Relaxed structures: P63/mmc Cr2AlC(0001) on Fm-3m BaO(100)

15 cells of Cr2AlC(0001) on 7 of BaO(100), with [1-210] along [01-3]; the film is strained by +3.4% and −0.5% in the plane and −1.1% along its normal. The learned potential PET-MAD placed the film on the substrate, for up to three pairs of terminations. DFT then relaxed up to 6 Å on each side of the interface, with the rest of the substrate held and the rest of the film rigid, and the same atoms of each slab alone.

The interface (30 Al, 49 Ba, 30 C, 60 Cr and 49 O atoms), relaxed in r2SCAN+rVV10:
218
Lattice="3.9007 7.8013 0 -11.702 3.9007 0 0 0 44.8" pbc="T T F"
Ba -7.802 3.9 7.186
Ba -3.901 3.9 7.186
Ba -0.001 3.9 7.186
Ba -7.802 7.8 7.186
Ba -3.901 7.8 7.186
Ba -0.001 7.8 7.186
Ba 3.9 7.8 7.186
O -1.955 1.942 7.324
O -9.757 5.843 7.324
O -5.856 5.843 7.324
O -1.955 5.843 7.324
O 1.945 5.843 7.324
O -5.856 9.743 7.324
O -1.955 9.743 7.324
O -0.007 0.004 9.858
Ba -5.848 1.954 9.916
Ba -1.947 1.954 9.916
O -7.809 3.905 9.858
O -3.908 3.905 9.858
O -0.007 3.905 9.858
Ba -9.749 5.855 9.916
Ba -5.848 5.855 9.916
Ba -1.947 5.855 9.916
Ba 1.953 5.855 9.916
O -7.809 7.806 9.858
O -3.908 7.806 9.858
O -0.007 7.805 9.858
Ba -5.848 9.755 9.916
Ba 0 0 12.696
O -5.851 1.95 12.696
O -1.95 1.95 12.696
Ba -7.801 3.901 12.696
Ba -3.901 3.901 12.696
Ba 0 3.901 12.696
O -9.752 5.851 12.696
O -5.851 5.851 12.696
O -1.95 5.851 12.696
O 1.95 5.851 12.696
Ba -7.801 7.801 12.696
Ba -3.901 7.801 12.696
Ba 0 7.801 12.696
O -5.851 9.752 12.696
O 0 0 15.454
Ba -5.851 1.95 15.454
Ba -1.95 1.95 15.454
O -7.801 3.901 15.454
O -3.901 3.901 15.454
O 0 3.901 15.454
Ba -9.752 5.851 15.454
Ba -5.851 5.851 15.454
Ba -1.95 5.851 15.454
Ba 1.95 5.851 15.454
O -7.801 7.801 15.454
O -3.901 7.801 15.454
O 0 7.801 15.454
Ba -5.851 9.752 15.454
Ba 0 0 18.212
O -5.851 1.95 18.212
O -1.95 1.95 18.212
Ba -7.801 3.901 18.212
Ba -3.901 3.901 18.212
Ba 0 3.901 18.212
O -9.752 5.851 18.212
O -5.851 5.851 18.212
O -1.95 5.851 18.212
O 1.95 5.851 18.212
Ba -7.801 7.801 18.212
Ba -3.901 7.801 18.212
Ba 0 7.801 18.212
O -5.851 9.752 18.212
Ba -5.852 9.754 20.875
Ba -1.957 1.962 20.951
O -3.887 3.889 21.012
O -0.008 3.919 21.009
Ba -5.842 5.845 20.994
Ba -9.755 5.857 20.994
Ba -1.947 5.854 20.955
Ba 1.952 5.863 20.982
O 0.002 7.806 21.011
Ba -1.951 9.745 20.989
O -7.869 3.847 21.066
O -11.62 3.873 21.06
O -3.984 7.847 21.062
O -7.728 7.851 21.056
O -1.888 1.928 23.496
O -5.87 5.777 23.528
O -9.71 5.936 23.53
O -1.986 5.887 23.492
O 2.048 5.88 23.498
O -2.002 9.733 23.514
Ba -0.12 0.134 23.803
Ba -3.865 3.866 23.765
Ba -7.673 3.951 23.817
Ba -0.018 3.961 23.758
Ba -7.914 7.739 23.801
Ba -3.809 7.7 23.822
Ba -0.005 7.805 23.763
O -5.671 9.657 25.242
Al -5.8 9.598 26.97
Al -3.942 2.287 27.346
Al -1.09 2.588 27.309
Al -11.338 4.225 27.344
Al -8.292 4.458 27.341
Al -2.652 4.875 27.307
Al 0.193 5.188 27.311
Al -9.973 6.753 27.261
Al -7.131 6.946 27.343
Al -1.346 7.497 27.306
Al 1.468 7.789 27.343
Al -8.738 9.331 27.303
Al -2.836 9.878 27.329
Al -5.486 4.599 27.366
Al -4.157 7.15 27.365
Cr -9.864 5.1 29.348
Cr -5.705 7.939 29.294
Cr -7.276 10.294 29.285
Cr -4.402 10.547 29.302
Cr -1.042 0.938 29.399
Cr -5.441 2.987 29.413
Cr -2.597 3.258 29.399
Cr 0.271 3.529 29.387
Cr -6.994 5.342 29.396
Cr -4.142 5.582 29.404
Cr -1.298 5.862 29.376
Cr 1.563 6.13 29.383
Cr -8.578 7.685 29.378
Cr -2.843 8.197 29.378
Cr 0 8.464 29.412
C 0.355 1.877 30.426
C -9.789 3.433 30.36
C -6.935 3.686 30.42
C -1.207 4.216 30.435
C 1.655 4.48 30.43
C -8.481 6.038 30.425
C -5.621 6.308 30.415
C -2.772 6.553 30.439
C 0.087 6.814 30.44
C 2.964 7.078 30.403
C -7.182 8.644 30.367
C -4.337 8.899 30.374
C -2.515 1.615 30.454
C -4.067 3.947 30.46
C -1.475 9.15 30.455
Cr -5.81 9.592 31.422
Cr -3.988 2.302 31.507
Cr -1.118 2.571 31.493
Cr -11.254 4.116 31.454
Cr -8.415 4.376 31.458
Cr -5.55 4.649 31.491
Cr -2.68 4.911 31.494
Cr 0.178 5.171 31.483
Cr -9.96 6.725 31.477
Cr -7.093 7.008 31.464
Cr -4.258 7.264 31.466
Cr -1.395 7.502 31.492
Cr 1.481 7.761 31.489
Cr -8.648 9.338 31.459
Cr -2.97 9.846 31.471
Al -1.059 0.918 33.54
Al -5.48 2.999 33.54
Al -2.619 3.259 33.54
Al 0.241 3.519 33.54
Al -9.901 5.079 33.54
Al -7.04 5.339 33.54
Al -4.18 5.599 33.54
Al -1.319 5.859 33.54
Al 1.541 6.119 33.54
Al -8.601 7.68 33.54
Al -5.74 7.94 33.54
Al -2.88 8.2 33.54
Al -0.019 8.46 33.54
Al -7.3 10.28 33.54
Al -4.44 10.54 33.54
Cr -3.99 2.309 35.626
Cr -1.13 2.569 35.626
Cr -11.272 4.129 35.626
Cr -8.411 4.389 35.626
Cr -5.551 4.649 35.626
Cr -2.69 4.91 35.626
Cr 0.17 5.17 35.626
Cr -9.972 6.73 35.626
Cr -7.111 6.99 35.626
Cr -4.25 7.25 35.626
Cr -1.39 7.51 35.626
Cr 1.47 7.77 35.626
Cr -8.671 9.33 35.626
Cr -5.811 9.59 35.626
Cr -2.95 9.85 35.626
C -2.513 1.616 36.708
C 0.348 1.876 36.708
C -9.794 3.437 36.708
C -6.933 3.697 36.708
C -4.073 3.957 36.708
C -1.212 4.217 36.708
C 1.648 4.477 36.708
C -8.494 6.037 36.708
C -5.633 6.297 36.708
C -2.773 6.557 36.708
C 0.088 6.817 36.708
C 2.948 7.077 36.708
C -7.193 8.638 36.708
C -4.333 8.898 36.708
C -1.473 9.158 36.708
Cr -1.028 0.924 37.691
Cr -5.449 3.004 37.691
Cr -2.589 3.264 37.691
Cr 0.272 3.524 37.691
Cr -9.87 5.084 37.691
Cr -7.01 5.344 37.691
Cr -4.149 5.604 37.691
Cr -1.289 5.864 37.691
Cr 1.572 6.125 37.691
Cr -8.57 7.685 37.691
Cr -5.709 7.945 37.691
Cr -2.849 8.205 37.691
Cr 0.012 8.465 37.691
Cr -7.27 10.285 37.691
Cr -4.409 10.545 37.691

The strained slab of P63/mmc Cr2AlC(0001) alone (30 Al, 30 C and 60 Cr atoms), relaxed in r2SCAN+rVV10:
120
Lattice="3.9007 7.8013 0 -11.702 3.9007 0 0 0 24" pbc="T T F"
Al -3.946 2.323 6.862
Al -1.087 2.572 6.868
Al -11.228 4.132 6.869
Al -8.369 4.381 6.87
Al -5.507 4.663 6.862
Al -2.647 4.913 6.869
Al 0.212 5.162 6.87
Al -9.929 6.722 6.87
Al -7.067 7.004 6.862
Al -4.207 7.253 6.869
Al -1.348 7.502 6.87
Al 1.515 7.784 6.862
Al -8.627 9.344 6.862
Al -5.767 9.594 6.869
Al -2.908 9.842 6.87
Cr -1.016 0.927 8.928
Cr -5.439 3.007 8.924
Cr -2.577 3.267 8.928
Cr 0.283 3.525 8.931
Cr -9.859 5.085 8.931
Cr -6.999 5.347 8.924
Cr -4.137 5.608 8.928
Cr -1.277 5.865 8.931
Cr 1.583 6.127 8.924
Cr -8.559 7.688 8.924
Cr -5.697 7.948 8.928
Cr -2.838 8.206 8.931
Cr 0.022 8.468 8.924
Cr -7.258 10.288 8.928
Cr -4.398 10.546 8.931
C -2.496 1.618 9.977
C 0.366 1.878 9.981
C -9.776 3.438 9.981
C -6.916 3.699 9.977
C -4.056 3.959 9.977
C -1.195 4.218 9.981
C 1.666 4.479 9.977
C -8.476 6.04 9.977
C -5.617 6.299 9.977
C -2.755 6.559 9.981
C 0.106 6.82 9.977
C 2.965 7.079 9.978
C -7.177 8.64 9.978
C -4.315 8.899 9.981
C -1.455 9.16 9.977
Cr -3.973 2.311 11.031
Cr -1.113 2.57 11.033
Cr -11.254 4.131 11.033
Cr -8.392 4.392 11.033
Cr -5.533 4.652 11.031
Cr -2.673 4.911 11.033
Cr 0.19 5.172 11.033
Cr -9.952 6.732 11.033
Cr -7.094 6.992 11.031
Cr -4.233 7.251 11.034
Cr -1.37 7.512 11.033
Cr 1.488 7.772 11.031
Cr -8.654 9.333 11.031
Cr -5.793 9.591 11.034
Cr -2.93 9.853 11.033
Al -1.046 0.921 13.097
Al -5.466 3.002 13.097
Al -2.606 3.262 13.097
Al 0.255 3.522 13.097
Al -9.887 5.082 13.097
Al -7.027 5.342 13.097
Al -4.166 5.602 13.097
Al -1.306 5.862 13.097
Al 1.555 6.122 13.097
Al -8.587 7.683 13.097
Al -5.726 7.942 13.097
Al -2.866 8.203 13.097
Al -0.006 8.463 13.097
Al -7.287 10.283 13.097
Al -4.426 10.543 13.097
Cr -3.977 2.312 15.182
Cr -1.117 2.572 15.182
Cr -11.258 4.132 15.182
Cr -8.398 4.392 15.182
Cr -5.537 4.652 15.182
Cr -2.677 4.912 15.182
Cr 0.184 5.172 15.182
Cr -9.958 6.733 15.182
Cr -7.098 6.993 15.182
Cr -4.237 7.253 15.182
Cr -1.377 7.513 15.182
Cr 1.484 7.773 15.182
Cr -8.658 9.333 15.182
Cr -5.797 9.593 15.182
Cr -2.937 9.853 15.182
C -2.499 1.619 16.265
C 0.361 1.879 16.265
C -9.78 3.439 16.265
C -6.92 3.7 16.265
C -4.059 3.96 16.265
C -1.199 4.22 16.265
C 1.662 4.48 16.265
C -8.48 6.04 16.265
C -5.62 6.3 16.265
C -2.759 6.56 16.265
C 0.101 6.82 16.265
C 2.962 7.08 16.265
C -7.18 8.64 16.265
C -4.32 8.9 16.265
C -1.459 9.161 16.265
Cr -1.015 0.926 17.247
Cr -5.436 3.007 17.247
Cr -2.575 3.267 17.247
Cr 0.285 3.527 17.247
Cr -9.857 5.087 17.247
Cr -6.996 5.347 17.247
Cr -4.136 5.607 17.247
Cr -1.275 5.867 17.247
Cr 1.585 6.127 17.247
Cr -8.556 7.688 17.247
Cr -5.696 7.948 17.247
Cr -2.835 8.208 17.247
Cr 0.025 8.468 17.247
Cr -7.256 10.288 17.247
Cr -4.396 10.548 17.247

The interface (30 Al, 49 Ba, 30 C, 60 Cr and 49 O atoms), relaxed in r2SCAN+rVV10:
218
Lattice="3.9007 7.8013 0 -11.702 3.9007 0 0 0 44.8" pbc="T T F"
Ba -7.802 3.9 7.166
Ba -3.901 3.9 7.166
Ba -0.001 3.9 7.166
Ba -7.802 7.8 7.166
Ba -3.901 7.8 7.166
Ba -0.001 7.8 7.166
Ba 3.9 7.8 7.166
O -1.955 1.942 7.304
O -9.757 5.843 7.304
O -5.856 5.843 7.304
O -1.955 5.843 7.304
O 1.945 5.843 7.304
O -5.856 9.743 7.304
O -1.955 9.743 7.304
O -0.007 0.004 9.837
O -7.809 3.905 9.837
O -3.908 3.905 9.837
O -0.007 3.905 9.837
O -7.809 7.806 9.837
O -3.908 7.806 9.837
O -0.007 7.805 9.837
Ba -5.848 1.954 9.896
Ba -1.947 1.954 9.896
Ba -9.749 5.855 9.896
Ba -5.848 5.855 9.896
Ba -1.947 5.855 9.896
Ba 1.953 5.855 9.896
Ba -5.848 9.755 9.896
Ba 0 0 12.676
O -5.851 1.95 12.676
O -1.95 1.95 12.676
Ba -7.801 3.901 12.676
Ba -3.901 3.901 12.676
Ba 0 3.901 12.676
O -9.752 5.851 12.676
O -5.851 5.851 12.676
O -1.95 5.851 12.676
O 1.95 5.851 12.676
Ba -7.801 7.801 12.676
Ba -3.901 7.801 12.676
Ba 0 7.801 12.676
O -5.851 9.752 12.676
O 0 0 15.434
Ba -5.851 1.95 15.434
Ba -1.95 1.95 15.434
O -7.801 3.901 15.434
O -3.901 3.901 15.434
O 0 3.901 15.434
Ba -9.752 5.851 15.434
Ba -5.851 5.851 15.434
Ba -1.95 5.851 15.434
Ba 1.95 5.851 15.434
O -7.801 7.801 15.434
O -3.901 7.801 15.434
O 0 7.801 15.434
Ba -5.851 9.752 15.434
Ba 0 0 18.192
O -5.851 1.95 18.192
O -1.95 1.95 18.192
Ba -7.801 3.901 18.192
Ba -3.901 3.901 18.192
Ba 0 3.901 18.192
O -9.752 5.851 18.192
O -5.851 5.851 18.192
O -1.95 5.851 18.192
O 1.95 5.851 18.192
Ba -7.801 7.801 18.192
Ba -3.901 7.801 18.192
Ba 0 7.801 18.192
O -5.851 9.752 18.192
Ba -1.951 1.949 20.938
Ba 1.965 5.837 20.943
Ba -1.952 9.746 20.903
Ba -5.844 9.755 20.903
O -3.955 3.821 20.994
O 0.004 3.898 20.957
Ba -5.852 5.846 21.001
Ba -1.947 5.835 20.958
Ba -9.743 5.858 20.958
O -0.079 7.829 21.023
O -7.73 7.868 20.999
O -7.714 11.664 21.022
O -7.786 3.8 21.068
O -3.908 7.893 21.118
O -1.954 1.859 23.459
O -2.01 5.739 23.47
O -5.824 5.798 23.503
O -9.673 5.946 23.466
O 1.981 5.919 23.465
Ba -0.101 0.164 23.825
Ba -3.757 3.885 23.837
Ba 0.01 3.89 23.827
Ba 0.114 7.62 23.82
Ba -7.935 7.794 23.872
Ba -7.768 4.134 24
Ba -3.918 7.547 23.976
O -5.552 9.592 25.046
O -2.265 9.846 25.039
Cr -5.468 9.581 26.799
Cr -2.345 9.877 26.797
Cr -3.44 2.308 27.141
Cr -7.945 4.575 27.145
Cr -5.061 4.759 27.131
Cr -2.22 4.955 27.148
Cr -3.783 7.136 27.146
Cr -0.668 2.562 27.177
Cr -10.835 4.227 27.159
Cr 0.65 5.223 27.182
Cr -9.486 6.723 27.161
Cr -6.676 6.93 27.159
Cr -0.84 7.462 27.164
Cr 1.949 7.781 27.202
Cr -8.279 9.354 27.15
C -3.85 8.932 27.809
C -9.314 3.435 27.957
C -6.459 3.693 27.966
C -6.737 8.652 28.03
C -0.986 9.171 28.03
C -3.603 3.974 28.115
C -0.737 4.234 28.147
C -2.024 1.628 28.201
C 0.822 1.922 28.193
C 2.103 4.475 28.171
C -5.177 6.33 28.199
C -2.274 6.582 28.159
C 0.586 6.833 28.225
C 3.44 7.102 28.166
C -8.035 6.087 28.251
Cr -7.84 2.693 28.966
Cr -5.03 3.005 29.11
Cr -5.21 8.047 29.103
Cr -2.418 8.287 29.09
Cr -6.746 10.291 29.122
Cr -0.554 0.936 29.246
Cr -2.142 3.296 29.217
Cr 0.72 3.551 29.234
Cr -9.411 5.044 29.21
Cr -6.534 5.308 29.209
Cr -3.683 5.617 29.218
Cr -0.833 5.878 29.234
Cr 2.059 6.136 29.243
Cr -8.087 7.745 29.22
Cr 0.441 8.506 29.225
Al -7.904 4.368 31.249
Al -6.565 7.024 31.246
Al -3.743 7.308 31.242
Al -5.275 9.628 31.23
Al -2.463 9.881 31.222
Al -3.514 2.343 31.263
Al -0.626 2.594 31.282
Al -10.756 4.128 31.272
Al -5.051 4.643 31.261
Al -2.185 4.933 31.28
Al 0.684 5.196 31.288
Al -9.45 6.741 31.266
Al -0.92 7.554 31.256
Al 1.961 7.799 31.279
Al -8.125 9.368 31.275
Cr -0.558 0.944 33.325
Cr -7.839 2.764 33.325
Cr -4.978 3.024 33.325
Cr -2.118 3.284 33.325
Cr 0.743 3.544 33.325
Cr -9.399 5.104 33.325
Cr -6.539 5.364 33.325
Cr -3.678 5.624 33.325
Cr -0.818 5.885 33.325
Cr 2.043 6.144 33.325
Cr -8.099 7.705 33.325
Cr -5.238 7.965 33.325
Cr -2.378 8.225 33.325
Cr 0.483 8.485 33.325
Cr -6.799 10.305 33.325
C -2.04 1.637 34.392
C 0.82 1.897 34.392
C -9.321 3.458 34.392
C -6.461 3.718 34.392
C -3.6 3.978 34.392
C -0.74 4.238 34.392
C 2.121 4.498 34.392
C -8.021 6.058 34.392
C -5.16 6.318 34.392
C -2.3 6.578 34.392
C 0.56 6.838 34.392
C 3.421 7.098 34.392
C -6.721 8.659 34.392
C -3.86 8.919 34.392
C -1 9.179 34.392
Cr -3.52 2.329 35.434
Cr -0.659 2.589 35.434
Cr -10.801 4.149 35.434
Cr -7.941 4.409 35.434
Cr -5.08 4.669 35.434
Cr -2.22 4.929 35.434
Cr 0.641 5.189 35.434
Cr -9.501 6.75 35.434
Cr -6.64 7.01 35.434
Cr -3.78 7.27 35.434
Cr -0.919 7.53 35.434
Cr 1.941 7.79 35.434
Cr -8.201 9.35 35.434
Cr -5.34 9.61 35.434
Cr -2.48 9.87 35.434
Al -0.577 0.944 37.588
Al -7.858 2.764 37.588
Al -4.998 3.024 37.588
Al -2.137 3.284 37.588
Al 0.723 3.544 37.588
Al -9.418 5.104 37.588
Al -6.558 5.365 37.588
Al -3.697 5.625 37.588
Al -0.837 5.885 37.588
Al 2.024 6.145 37.588
Al -8.118 7.705 37.588
Al -5.258 7.965 37.588
Al -2.397 8.225 37.588
Al 0.463 8.485 37.588
Al -6.818 10.305 37.588

The strained slab of P63/mmc Cr2AlC(0001) alone (30 Al, 30 C and 60 Cr atoms), relaxed in r2SCAN+rVV10:
120
Lattice="3.9007 7.8013 0 -11.702 3.9007 0 0 0 24" pbc="T T F"
Cr -3.504 2.32 6.784
Cr -0.644 2.58 6.784
Cr -10.785 4.14 6.784
Cr -7.925 4.4 6.784
Cr -5.064 4.66 6.784
Cr -2.204 4.92 6.784
Cr 0.657 5.18 6.784
Cr -9.485 6.74 6.784
Cr -6.625 7 6.784
Cr -3.764 7.261 6.784
Cr -0.904 7.521 6.784
Cr 1.957 7.781 6.784
Cr -8.185 9.341 6.784
Cr -5.325 9.601 6.784
Cr -2.464 9.861 6.784
C -2.026 1.628 7.771
C 0.835 1.888 7.771
C -9.307 3.448 7.771
C -6.446 3.708 7.771
C -3.586 3.968 7.771
C -0.725 4.228 7.771
C 2.135 4.488 7.771
C -8.007 6.049 7.771
C -5.146 6.309 7.771
C -2.286 6.569 7.771
C 0.575 6.829 7.771
C 3.435 7.089 7.771
C -6.707 8.649 7.771
C -3.846 8.909 7.771
C -0.986 9.169 7.771
Cr -0.556 0.935 8.847
Cr -7.837 2.755 8.847
Cr -4.976 3.015 8.847
Cr -2.116 3.276 8.847
Cr 0.744 3.536 8.847
Cr -9.397 5.096 8.847
Cr -6.537 5.356 8.847
Cr -3.676 5.616 8.847
Cr -0.816 5.876 8.847
Cr 2.045 6.136 8.847
Cr -8.097 7.696 8.847
Cr -5.237 7.956 8.847
Cr -2.376 8.216 8.847
Cr 0.484 8.476 8.847
Cr -6.797 10.297 8.847
Al -3.474 2.321 10.922
Al -0.614 2.582 10.922
Al -10.756 4.142 10.922
Al -7.895 4.402 10.922
Al -5.035 4.662 10.922
Al -2.174 4.922 10.922
Al 0.686 5.182 10.922
Al -9.456 6.742 10.922
Al -6.595 7.002 10.922
Al -3.735 7.262 10.922
Al -0.874 7.522 10.922
Al 1.986 7.782 10.922
Al -8.155 9.343 10.922
Al -5.295 9.603 10.922
Al -2.434 9.863 10.922
Cr -0.549 0.931 12.987
Cr -7.83 2.751 12.987
Cr -4.969 3.011 12.987
Cr -2.109 3.271 12.987
Cr 0.752 3.531 12.987
Cr -9.39 5.091 12.987
Cr -6.53 5.351 12.987
Cr -3.669 5.612 12.987
Cr -0.809 5.872 12.987
Cr 2.052 6.132 12.987
Cr -8.09 7.692 12.987
Cr -5.229 7.952 12.987
Cr -2.369 8.212 12.987
Cr 0.492 8.472 12.987
Cr -6.79 10.292 12.987
C -2.031 1.625 14.054
C 0.83 1.885 14.054
C -9.312 3.445 14.054
C -6.452 3.705 14.054
C -3.591 3.965 14.054
C -0.731 4.225 14.054
C 2.13 4.485 14.054
C -8.012 6.045 14.054
C -5.151 6.305 14.054
C -2.291 6.565 14.054
C 0.57 6.825 14.054
C 3.43 7.085 14.054
C -6.712 8.646 14.054
C -3.851 8.906 14.054
C -0.991 9.166 14.054
Cr -3.511 2.316 15.095
Cr -0.65 2.576 15.095
Cr -10.792 4.136 15.095
Cr -7.931 4.396 15.095
Cr -5.071 4.656 15.095
Cr -2.211 4.917 15.095
Cr 0.65 5.176 15.095
Cr -9.492 6.737 15.095
Cr -6.631 6.997 15.095
Cr -3.771 7.257 15.095
Cr -0.91 7.517 15.095
Cr 1.95 7.777 15.095
Cr -8.192 9.337 15.095
Cr -5.331 9.597 15.095
Cr -2.471 9.857 15.095
Al -0.568 0.931 17.249
Al -7.849 2.751 17.249
Al -4.989 3.011 17.249
Al -2.128 3.271 17.249
Al 0.732 3.531 17.249
Al -9.409 5.092 17.249
Al -6.549 5.352 17.249
Al -3.688 5.612 17.249
Al -0.828 5.872 17.249
Al 2.033 6.132 17.249
Al -8.109 7.692 17.249
Al -5.248 7.952 17.249
Al -2.388 8.212 17.249
Al 0.472 8.472 17.249
Al -6.809 10.293 17.249
